Relaxed crystal structures

Hf4PtSi5 (P42/nmc), relaxed in r2SCAN:
{"group": "P4_2/nmc", "origin": 2, "cell": {"a": 3.701, "c": 24.377}, "sites": [["Hf", "4c", 0.75, 0.25, 0.5425], ["Hf", "4d", 0.25, 0.25, 0.1607], ["Pt", "2a", 0.75, 0.25, 0.75], ["Si", "2b", 0.75, 0.25, 0.25], ["Si", "4c", 0.75, 0.25, 0.0693], ["Si", "4d", 0.25, 0.25, 0.3649]]}

Hf4PtSi5 (Cm), relaxed in r2SCAN:
{"group": "Cm", "cell": {"a": 9.915, "b": 3.881, "c": 9.457, "beta": 115.02}, "sites": [["Hf", "2a", 0, 0, 0.329], ["Hf", "2a", 0.0359, 0, 0.6955], ["Hf", "2a", 0.1967, 0, 0.1159], ["Hf", "2a", 0.8179, 0, 0.9037], ["Pt", "2a", 0.3068, 0, 0.6618], ["Si", "2a", 0.7096, 0, 0.3224], ["Si", "2a", 0.3911, 0, 0.4584], ["Si", "2a", 0.6603, 0, 0.5667], ["Si", "2a", 0.4685, 0, 0.1091], ["Si", "2a", 0.5401, 0, 0.8972]]}

Hf4PtSi5 (P21/m), relaxed in r2SCAN:
{"group": "P2_1/m", "cell": {"a": 6.79, "b": 3.719, "c": 13.318, "beta": 89.35}, "sites": [["Pt", "2e", 0.1495, 0.25, 0.0292], ["Si", "2e", 0.7665, 0.25, 0.0816], ["Hf", "2e", 0.4687, 0.75, 0.096], ["Hf", "2e", 0.9717, 0.75, 0.1931], ["Si", "2e", 0.2556, 0.25, 0.1998], ["Si", "2e", 0.3452, 0.75, 0.3039], ["Hf", "2e", 0.6303, 0.25, 0.2794], ["Hf", "2e", 0.1145, 0.25, 0.401], ["Si", "2e", 0.8209, 0.75, 0.3883], ["Si", "2e", 0.3131, 0.75, 0.5192]]}

Hf2PtSi2 (P21/m), no spin, relaxed in r2SCAN:
{"group": "P2_1/m", "cell": {"a": 6.7, "b": 3.837, "c": 6.934, "beta": 112.55}, "sites": [["Pt", "2e", 0.1712, 0.25, 0.055], ["Si", "2e", 0.8362, 0.25, 0.1735], ["Hf", "2e", 0.5506, 0.75, 0.1969], ["Hf", "2e", 0.1293, 0.75, 0.403], ["Si", "2e", 0.4218, 0.25, 0.4035]]}

Hf4PtSi5 (C2/m), relaxed in r2SCAN:
{"group": "C2/m", "cell": {"a": 9.981, "b": 3.942, "c": 18.55, "beta": 114.93}, "sites": [["Hf", "4i", 0.0029, 0, 0.0928], ["Hf", "4i", 0.7901, 0, 0.1995], ["Pt", "4i", 0.2777, 0, 0.0768], ["Si", "4i", 0.6303, 0, 0.0305], ["Si", "4i", 0.5116, 0, 0.1946], ["Si", "4i", 0.436, 0, 0.3016], ["Hf", "4i", 0.1622, 0, 0.3052], ["Hf", "4i", 0.9586, 0, 0.4071], ["Si", "4i", 0.6801, 0, 0.4115], ["Si", "4i", 0.3668, 0, 0.4754]]}

Hf4PtSi5 (P21/m), relaxed in r2SCAN:
{"group": "P2_1/m", "cell": {"a": 7.158, "b": 3.731, "c": 49.571, "beta": 89.26}, "sites": [["Pt", "2e", 0.148, 0.25, 0.009], ["Si", "2e", 0.7487, 0.25, 0.0187], ["Hf", "2e", 0.4664, 0.75, 0.0267], ["Hf", "2e", 0.9708, 0.75, 0.0481], ["Si", "2e", 0.2483, 0.25, 0.0569], ["Pt", "2e", 0.6305, 0.25, 0.0653], ["Pt", "2e", 0.3404, 0.75, 0.0858], ["Si", "2e", 0.7354, 0.75, 0.0913], ["Hf", "2e", 0.0157, 0.25, 0.1023], ["Hf", "2e", 0.5287, 0.25, 0.1238], ["Si", "2e", 0.2388, 0.75, 0.1345], ["Pt", "2e", 0.8309, 0.75, 0.1368], ["Si", "2e", 0.7851, 0.25, 0.1676], ["Si", "2e", 0.2685, 0.25, 0.1666], ["Hf", "2e", 0.5226, 0.75, 0.1805], ["Hf", "2e", 1.0288, 0.75, 0.1849], ["Hf", "2e", 0.274, 0.25, 0.2231], ["Hf", "2e", 0.7764, 0.25, 0.2233], ["Si", "2e", 0.5235, 0.75, 0.2361], ["Si", "2e", 0.0237, 0.75, 0.2381], ["Si", "2e", 0.521, 0.25, 0.2676], ["Si", "2e", 0.021, 0.25, 0.2686], ["Hf", "2e", 0.2717, 0.75, 0.2821], ["Hf", "2e", 0.7679, 0.75, 0.2823], ["Hf", "2e", 0.5158, 0.25, 0.323], ["Hf", "2e", 0.0154, 0.25, 0.3232], ["Si", "2e", 0.2646, 0.75, 0.3369], ["Si", "2e", 0.7642, 0.75, 0.3369], ["Si", "2e", 0.262, 0.25, 0.3675], ["Si", "2e", 0.7616, 0.25, 0.3675], ["Hf", "2e", 0.5103, 0.75, 0.3839], ["Hf", "2e", 0.0102, 0.75, 0.3838], ["Si", "2e", 0.2565, 0.75, 0.4265], ["Si", "2e", 0.7565, 0.75, 0.4265], ["Si", "2e", 0.5066, 0.25, 0.426], ["Si", "2e", 0.0066, 0.25, 0.426], ["Hf", "2e", 0.2527, 0.25, 0.4689], ["Hf", "2e", 0.7528, 0.25, 0.4689], ["Si", "2e", 0.5013, 0.75, 0.4847], ["Si", "2e", 0.0013, 0.75, 0.4847]]}

HfSi2 (P21/m), no spin, relaxed in r2SCAN:
{"group": "P2_1/m", "cell": {"a": 6.783, "b": 3.74, "c": 16.931, "beta": 88.99}, "sites": [["Hf", "2e", 0.1708, 0.25, 0.0389], ["Si", "2e", 0.4552, 0.75, 0.0441], ["Hf", "2e", 0.6754, 0.25, 0.1156], ["Si", "2e", 0.9563, 0.75, 0.1135], ["Si", "2e", 0.038, 0.25, 0.2035], ["Hf", "2e", 0.3202, 0.75, 0.194], ["Hf", "2e", 0.8022, 0.75, 0.273], ["Si", "2e", 0.5242, 0.25, 0.2648], ["Si", "2e", 0.4386, 0.75, 0.3686], ["Si", "2e", 0.9378, 0.25, 0.3852], ["Si", "2e", 0.2708, 0.25, 0.425], ["Si", "2e", 0.7575, 0.75, 0.4363]]}

Hf4PtSi5 (P21/m), relaxed in r2SCAN:
{"group": "P2_1/m", "cell": {"a": 5.261, "b": 3.737, "c": 67.724, "beta": 89.37}, "sites": [["Si", "2e", 0.3201, 0.75, 0.008], ["Pt", "2e", -0.0039, 0.25, 0.017], ["Pt", "2e", 0.4955, 0.25, 0.027], ["Si", "2e", 0.8241, 0.75, 0.0372], ["Si", "2e", 0.1761, 0.25, 0.0528], ["Pt", "2e", 0.4876, 0.75, 0.0615], ["Pt", "2e", 0.9846, 0.75, 0.0716], ["Si", "2e", 0.6824, 0.25, 0.0862], ["Si", "2e", 0.3557, 0.75, 0.0961], ["Hf", "2e", 0.903, 0.75, 0.113], ["Hf", "2e", 0.4333, 0.25, 0.1252], ["Si", "2e", 0.9158, 0.25, 0.1404], ["Si", "2e", 0.1914, 0.75, 0.1484], ["Hf", "2e", 0.6726, 0.75, 0.1621], ["Hf", "2e", 0.1704, 0.25, 0.1773], ["Si", "2e", 0.6821, 0.25, 0.1908], ["Si", "2e", 0.4041, 0.75, 0.1995], ["Hf", "2e", 0.9156, 0.75, 0.2129], ["Hf", "2e", 0.4129, 0.25, 0.2281], ["Si", "2e", 0.8971, 0.25, 0.2415], ["Si", "2e", 0.1735, 0.75, 0.2503], ["Hf", "2e", 0.6579, 0.75, 0.2637], ["Hf", "2e", 0.156, 0.25, 0.279], ["Si", "2e", 0.6682, 0.25, 0.2924], ["Si", "2e", 0.3891, 0.75, 0.3012], ["Hf", "2e", 0.9011, 0.75, 0.3146], ["Hf", "2e", 0.399, 0.25, 0.3298], ["Si", "2e", 0.8832, 0.25, 0.3432], ["Si", "2e", 0.1595, 0.75, 0.352], ["Hf", "2e", 0.6437, 0.75, 0.3653], ["Hf", "2e", 0.1416, 0.25, 0.3806], ["Si", "2e", 0.6537, 0.25, 0.394], ["Si", "2e", 0.3749, 0.75, 0.4028], ["Hf", "2e", 0.887, 0.75, 0.4162], ["Hf", "2e", 0.3848, 0.25, 0.4314], ["Si", "2e", 0.8689, 0.25, 0.4448], ["Si", "2e", 0.1453, 0.75, 0.4536], ["Hf", "2e", 0.6295, 0.75, 0.467], ["Hf", "2e", 0.1274, 0.25, 0.4822], ["Si", "2e", 0.6394, 0.25, 0.4956]]}

Hf4PtSi5 (Pmmm), no spin, relaxed in r2SCAN:
{"group": "Pmmm", "cell": {"a": 3.745, "b": 5.515, "c": 7.863}, "sites": [["Hf", "2q", 0, 0, 0.2951], ["Hf", "2t", 0.5, 0.5, 0.2128], ["Pt", "1b", 0.5, 0, 0], ["Si", "1g", 0, 0.5, 0.5], ["Si", "2m", 0, 0.2841, 0], ["Si", "2p", 0.5, 0.2121, 0.5]]}

Hf4PtSi5 (C2/m), relaxed in r2SCAN:
{"group": "C2/m", "cell": {"a": 6.647, "b": 7.912, "c": 6.632, "beta": 111.33}, "sites": [["Pt", "2a", 0, 0, 0], ["Si", "2d", 0, 0.5, 0.5], ["Si", "4i", 0.3916, 0, 0.106], ["Si", "4i", 0.1064, 0, 0.3908], ["Hf", "8j", 0.2545, 0.2897, 0.2562]]}

Hf4PtSi5 (P4/m), relaxed in r2SCAN:
{"group": "P4/m", "cell": {"a": 6.479, "c": 3.881}, "sites": [["Pt", "1a", 0, 0, 0], ["Si", "1c", 0.5, 0.5, 0], ["Si", "4j", 0.3669, 0.8777, 0], ["Hf", "4k", 0.1856, 0.6649, 0.5]]}

Hf4PtSi5 (C2/m), relaxed in r2SCAN:
{"group": "C2/m", "cell": {"a": 9.67, "b": 3.727, "c": 9.619, "beta": 108.48}, "sites": [["Pt", "2a", 0, 0, 0], ["Si", "2d", 0, 0.5, 0.5], ["Si", "4i", 0.628, 0, 0.1403], ["Si", "4i", 0.8372, 0, 0.3498], ["Hf", "4i", 0.6607, 0, 0.8579], ["Hf", "4i", 0.1277, 0, 0.3578]]}

Hf4PtSi5 (C2/m), relaxed in r2SCAN:
{"group": "C2/m", "cell": {"a": 8.746, "b": 5.513, "c": 7.464, "beta": 115.4}, "sites": [["Pt", "2a", 0, 0, 0], ["Si", "2c", 0, 0, 0.5], ["Si", "8j", 0.0019, 0.2857, 0.753], ["Hf", "4i", 0.2884, 0, 0.8901], ["Hf", "4i", 0.2913, 0, 0.3997]]}

Hf4PtSi5 (Pmmn), relaxed in r2SCAN:
{"group": "Pmmn", "origin": 2, "cell": {"a": 5.505, "b": 7.909, "c": 7.462}, "sites": [["Pt", "2a", 0.25, 0.25, 0.1277], ["Si", "2a", 0.25, 0.25, 0.6265], ["Si", "4f", 0.5345, 0.25, 0.3738], ["Si", "4f", 0.5368, 0.25, 0.8787], ["Hf", "4e", 0.25, 0.5422, 0.3782], ["Hf", "4e", 0.25, 0.5372, 0.8698]]}

Hf4PtSi5 (P-1), relaxed in r2SCAN:
{"group": "P-1", "cell": {"a": 5.319, "b": 7.721, "c": 9.485, "alpha": 89.77, "beta": 113.7, "gamma": 68.99}, "sites": [["Hf", "2i", 0.0167, 1.0048, 0.6806], ["Hf", "2i", 0.0391, 0.4822, 0.6804], ["Hf", "2i", 0.6194, 0.5864, 0.8931], ["Hf", "2i", 0.6228, 0.1047, 0.8949], ["Pt", "2i", 0.5806, 0.8513, 0.6576], ["Si", "2i", 0.6062, 0.3518, 0.6812], ["Si", "2i", 0.2654, 0.6839, 0.5588], ["Si", "2i", 0.276, 0.1806, 0.557], ["Si", "2i", 0.0604, 0.7328, 0.8859], ["Si", "2i", 0.0843, 0.2296, 0.9027]]}

Hf4PtSi5 (C2/m), relaxed in r2SCAN:
{"group": "C2/m", "cell": {"a": 8.91, "b": 5.296, "c": 6.906, "beta": 89.53}, "sites": [["Pt", "2a", 0, 0, 0], ["Si", "2d", 0, 0.5, 0.5], ["Si", "8j", 0.3942, 0.2481, 0.2491], ["Hf", "4i", 0.156, 0, 0.4016], ["Hf", "4i", 0.6558, 0, 0.1029]]}

Hf4PtSi5 (C2/m), relaxed in r2SCAN:
{"group": "C2/m", "cell": {"a": 9.968, "b": 3.819, "c": 34.664, "beta": 94.67}, "sites": [["Hf", "4i", 0.0933, 0, 0.3158], ["Hf", "4i", 0.1234, 0, 0.421], ["Hf", "4i", 0.149, 0, 0.0288], ["Hf", "4i", 0.1534, 0, 0.5265], ["Hf", "4i", 0.1837, 0, 0.6324], ["Hf", "4i", 0.2093, 0, 0.7395], ["Hf", "4i", 0.3201, 0, 0.1225], ["Hf", "4i", 0.3795, 0, 0.8341], ["Pt", "4i", 0.0752, 0, 0.2295], ["Pt", "4i", 0.1345, 0, 0.9416], ["Si", "4i", 0.033, 0, 0.112], ["Si", "4i", 0.0929, 0, 0.8237], ["Si", "4i", 0.2834, 0, 0.2017], ["Si", "4i", 0.3428, 0, 0.9134], ["Si", "4i", 0.3687, 0, 0.3145], ["Si", "4i", 0.3972, 0, 0.4206], ["Si", "4i", 0.4274, 0, 0.5263], ["Si", "4i", 0.4374, 0, 0.0271], ["Si", "4i", 0.4567, 0, 0.6318], ["Si", "4i", 0.5037, 0, 0.2609]]}
